Relaxed point defects in CeUSb2 (Fd-3m)

Each is one defect in a periodic cell, named by the atoms that it adds and removes. Nearby atoms may have rearranged, and its site needn't be the most stable one. Unless it was free, the lattice is the bulk crystal's, which may come from another functional.

One Ce vacancy (Ce15Sb32U16, net moment 13.5 μB), relaxed in r2SCAN:
63
Lattice="0 12.7956 0 -12.7956 0 0 0 0 12.7956" pbc="T T T"
Sb -9.614 0.017 0.017
Ce -6.398 0 0
U 0 0 0
Sb -12.779 3.181 0.017
U -9.607 3.189 0.035
Ce -3.212 3.212 0
U -6.398 6.398 0
Sb -3.214 6.43 0.002
Ce 0 6.398 0
Ce -9.584 9.584 0
Sb -6.366 9.582 0.002
Sb -6.339 6.457 3.137
Sb -3.22 9.576 3.149
Sb -12.779 0.017 3.181
U -9.607 0.035 3.189
Ce -3.212 0 3.212
U -12.761 3.189 3.189
Sb -9.585 3.211 3.211
Sb -3.149 3.22 3.22
U -3.197 6.398 3.197
Sb -0.002 6.366 3.214
Sb -9.576 9.647 3.22
U -6.398 9.598 3.197
Ce 0 9.584 3.212
Sb -6.43 12.794 3.214
Ce -6.356 3.257 3.257
Ce -9.539 6.439 3.257
Sb -3.137 6.339 6.339
Sb -6.457 9.658 6.339
U -6.398 0 6.398
Sb -3.214 0.002 6.43
Ce 0 0 6.398
U -3.197 3.197 6.398
Sb -0.002 3.214 6.366
Ce -9.539 3.257 6.439
U 0 6.398 6.398
Ce -3.257 9.539 6.356
Sb -12.794 9.582 6.43
U -9.598 9.598 6.398
Sb -9.582 12.794 6.366
Sb -6.339 3.137 6.457
Sb -9.658 6.457 6.457
Ce -3.257 6.356 9.539
Ce -6.439 9.539 9.539
Ce -9.584 0 9.584
Sb -6.366 0.002 9.582
Sb -3.22 3.149 9.576
Sb -9.576 3.22 9.647
U -6.398 3.197 9.598
Ce 0 3.212 9.584
Sb -12.794 6.43 9.582
U -9.598 6.398 9.598
Sb -9.647 9.576 9.576
Sb -3.211 9.585 9.585
U -0.035 9.607 9.607
U -3.189 12.761 9.607
Sb -0.017 12.779 9.614
Sb -6.457 6.339 9.658
Sb -6.43 3.214 12.794
Sb -9.582 6.366 12.794
U -3.189 9.607 12.761
Sb -0.017 9.614 12.779
Sb -3.181 12.779 12.779
